Relaxed structures: I4/m Ti5Te4(100) on Fm-3m PtSn2(110)

3 cells of Ti5Te4(100) on 4 of PtSn2(110), with [001] along [1-1-1]; the film is strained by +3.8% and −0.3% in the plane and −2.0% along its normal. The learned potential PET-MAD placed the film on the substrate, for up to three pairs of terminations. DFT then relaxed up to 6 Å on each side of the interface, with the rest of the substrate held and the rest of the film rigid, and the same atoms of each slab alone.

The interface (24 Pt, 48 Sn, 36 Te and 45 Ti atoms), relaxed in r2SCAN+rVV10:
153
Lattice="9.1287 6.4549 0 -9.1287 6.4549 0 0 0 43.2" pbc="T T F"
Sn -0.003 1.588 7.182
Sn -4.569 4.866 7.193
Sn -0.004 4.866 7.193
Sn 4.56 4.866 7.193
Sn -4.567 8.043 7.182
Sn -0.003 8.043 7.182
Sn 4.561 8.043 7.182
Sn -0.004 11.321 7.193
Pt -2.286 3.232 7.449
Pt 2.278 3.232 7.449
Pt -2.286 9.687 7.449
Pt 2.278 9.687 7.449
Sn -6.847 4.865 9.546
Sn -2.283 4.865 9.546
Sn 2.282 4.865 9.546
Sn 6.846 4.865 9.546
Sn -6.847 8.048 9.543
Sn -2.283 8.048 9.543
Sn 2.281 8.048 9.543
Sn 6.846 8.048 9.543
Pt 0 0.002 9.625
Pt -4.565 6.457 9.625
Pt 0 6.457 9.625
Pt 4.564 6.457 9.625
Sn 0 1.614 11.84
Pt -2.282 3.228 11.84
Pt 2.282 3.228 11.84
Sn -4.564 4.841 11.84
Sn 0 4.841 11.84
Sn 4.564 4.841 11.84
Sn -4.564 8.069 11.84
Sn 0 8.069 11.84
Sn 4.564 8.069 11.84
Pt -2.282 9.682 11.84
Pt 2.282 9.682 11.84
Sn 0 11.296 11.84
Pt 0 0 14.122
Sn -2.282 1.614 14.122
Sn 2.282 1.614 14.122
Sn -6.846 4.841 14.122
Sn -2.282 4.841 14.122
Sn 2.282 4.841 14.122
Sn 6.846 4.841 14.122
Pt -4.564 6.455 14.122
Pt 0 6.455 14.122
Pt 4.564 6.455 14.122
Sn -2.282 8.069 14.122
Sn 2.282 8.069 14.122
Pt 2.297 3.224 16.308
Sn -0.052 8.105 16.316
Sn 0.127 1.614 16.406
Pt -2.406 3.223 16.353
Sn -0.07 4.82 16.372
Sn 4.687 4.826 16.353
Sn -4.527 8.142 16.352
Pt -2.227 9.717 16.352
Sn -4.767 4.862 16.47
Sn 4.381 8.018 16.544
Pt 2.171 9.666 16.451
Sn 0.044 11.412 16.681
Sn 2.389 5.103 18.297
Sn 6.961 7.881 18.388
Sn -2.494 5.092 18.49
Pt -0.081 6.582 18.459
Pt -4.688 6.674 18.5
Pt 4.913 6.197 18.599
Pt 0.222 0.399 18.875
Sn -2.372 8.204 18.851
Sn 2.445 2.054 19.025
Sn 1.252 8.934 19.044
Sn -1.907 11.116 19.105
Sn -6.775 5.302 19.478
Te 0.161 4.721 20.571
Te 3.308 7.069 20.615
Te -2.984 2.886 20.721
Ti -0.194 2.041 21.032
Ti 2.834 4.29 21.07
Ti 5.999 6.497 21.126
Ti 1.087 6.709 22.236
Ti -1.832 4.621 22.43
Ti 4.136 8.872 22.424
Te 5.237 4.151 22.489
Te 2.192 1.969 22.56
Te 8.323 6.289 22.609
Ti -2.419 2.099 23.347
Ti 0.653 4.283 23.34
Ti 3.603 6.377 23.328
Te -4.175 4.58 23.912
Te -1.116 6.754 23.91
Te 1.865 8.839 23.895
Ti 0.165 1.673 24.531
Ti 3.201 3.828 24.488
Ti 6.207 5.961 24.49
Ti -1.684 4.303 25.181
Ti 1.34 6.426 25.2
Ti 4.361 8.597 25.181
Te -7.448 5.954 25.441
Te -4.405 8.111 25.433
Te -1.374 10.267 25.437
Te -2.143 1.666 26.125
Te 0.918 3.829 26.141
Te 3.945 5.976 26.13
Ti -4.858 5.527 26.396
Ti -1.815 7.678 26.396
Ti 1.228 9.83 26.396
Ti -6.694 8.11 27.011
Ti -3.651 10.261 27.011
Ti -0.608 12.413 27.011
Te -2.399 5.276 27.674
Te 0.644 7.428 27.674
Te 3.687 9.58 27.674
Ti -7.09 5.451 28.275
Ti -4.048 7.603 28.275
Ti -1.005 9.755 28.275
Te 0.388 1.323 28.874
Te 3.431 3.474 28.874
Te 6.474 5.626 28.874
Ti -4.438 4.939 29.538
Ti -1.395 7.09 29.538
Ti 1.647 9.242 29.538
Ti -6.28 7.529 30.15
Ti -3.237 9.68 30.15
Ti -0.194 11.832 30.15
Te -2.883 2.729 30.385
Te 0.16 4.881 30.385
Te 3.203 7.032 30.385
Te -6.734 4.947 31.102
Te -3.691 7.098 31.102
Te -0.648 9.25 31.102
Ti -0.262 2.253 31.382
Ti 2.781 4.405 31.382
Ti 5.824 6.556 31.382
Ti -2.155 4.927 31.968
Ti 0.888 7.078 31.968
Ti 3.931 9.23 31.968
Te 2.208 1.981 32.695
Te 5.251 4.133 32.695
Te 8.294 6.284 32.695
Ti -2.529 2.235 33.199
Ti 0.514 4.386 33.199
Ti 3.557 6.538 33.199
Te -4.182 4.563 33.904
Te -1.139 6.715 33.904
Te 1.904 8.866 33.904
Ti -0.032 1.922 34.348
Ti 3.01 4.073 34.348
Ti 6.053 6.225 34.348
Ti -1.627 4.179 34.944
Ti 1.415 6.33 34.944
Ti 4.458 8.482 34.944
Te -2.17 1.718 36.127
Te 0.873 3.869 36.127
Te 3.916 6.021 36.127

The strained slab of I4/m Ti5Te4(100) alone (36 Te and 45 Ti atoms), relaxed in r2SCAN+rVV10:
81
Lattice="9.1287 6.4549 0 -9.1287 6.4549 0 0 0 28.8" pbc="T T F"
Te -2.937 2.752 6.577
Te 0.106 4.904 6.577
Te 3.149 7.056 6.577
Ti -0.442 2.452 7.739
Ti 2.601 4.604 7.739
Ti 5.643 6.755 7.739
Ti -2.007 4.665 8.377
Ti 1.036 6.817 8.377
Ti 4.079 8.969 8.377
Te 2.117 2.062 8.764
Te 5.16 4.213 8.764
Te 8.203 6.365 8.764
Ti -2.562 2.222 9.478
Ti 0.481 4.373 9.478
Ti 3.524 6.525 9.478
Te -4.256 4.618 9.981
Te -1.213 6.769 9.981
Te 1.83 8.921 9.981
Ti 0.139 1.629 10.709
Ti 3.182 3.781 10.709
Ti 6.225 5.933 10.709
Ti -1.771 4.33 11.265
Ti 1.272 6.482 11.265
Ti 4.315 8.634 11.265
Te -7.476 5.943 11.578
Te -4.434 8.095 11.578
Te -1.391 10.246 11.578
Te -2.187 1.691 12.248
Te 0.856 3.842 12.248
Te 3.899 5.994 12.248
Ti -4.892 5.521 12.52
Ti -1.849 7.673 12.52
Ti 1.194 9.824 12.52
Ti -6.727 8.104 13.135
Ti -3.684 10.256 13.135
Ti -0.641 12.407 13.135
Te -2.433 5.271 13.798
Te 0.61 7.422 13.798
Te 3.653 9.574 13.798
Ti -7.124 5.446 14.399
Ti -4.081 7.597 14.399
Ti -1.038 9.749 14.399
Te 0.355 1.317 14.997
Te 3.397 3.469 14.997
Te 6.44 5.62 14.997
Ti -4.472 4.933 15.662
Ti -1.429 7.085 15.662
Ti 1.614 9.236 15.662
Ti -6.314 7.523 16.274
Ti -3.271 9.675 16.274
Ti -0.228 11.826 16.274
Te -2.916 2.723 16.509
Te 0.127 4.875 16.509
Te 3.169 7.027 16.509
Te -6.767 4.941 17.226
Te -3.724 7.093 17.226
Te -0.681 9.244 17.226
Ti -0.295 2.247 17.506
Ti 2.748 4.399 17.506
Ti 5.79 6.551 17.506
Ti -2.188 4.921 18.092
Ti 0.855 7.073 18.092
Ti 3.898 9.224 18.092
Te 2.175 1.975 18.819
Te 5.218 4.127 18.819
Te 8.261 6.279 18.819
Ti -2.563 2.229 19.323
Ti 0.48 4.381 19.323
Ti 3.523 6.532 19.323
Te -4.215 4.557 20.028
Te -1.172 6.709 20.028
Te 1.871 8.861 20.028
Ti -0.066 1.916 20.471
Ti 2.977 4.068 20.471
Ti 6.02 6.219 20.471
Ti -1.661 4.173 21.068
Ti 1.382 6.325 21.068
Ti 4.425 8.476 21.068
Te -2.204 1.712 22.251
Te 0.839 3.864 22.251
Te 3.882 6.015 22.251
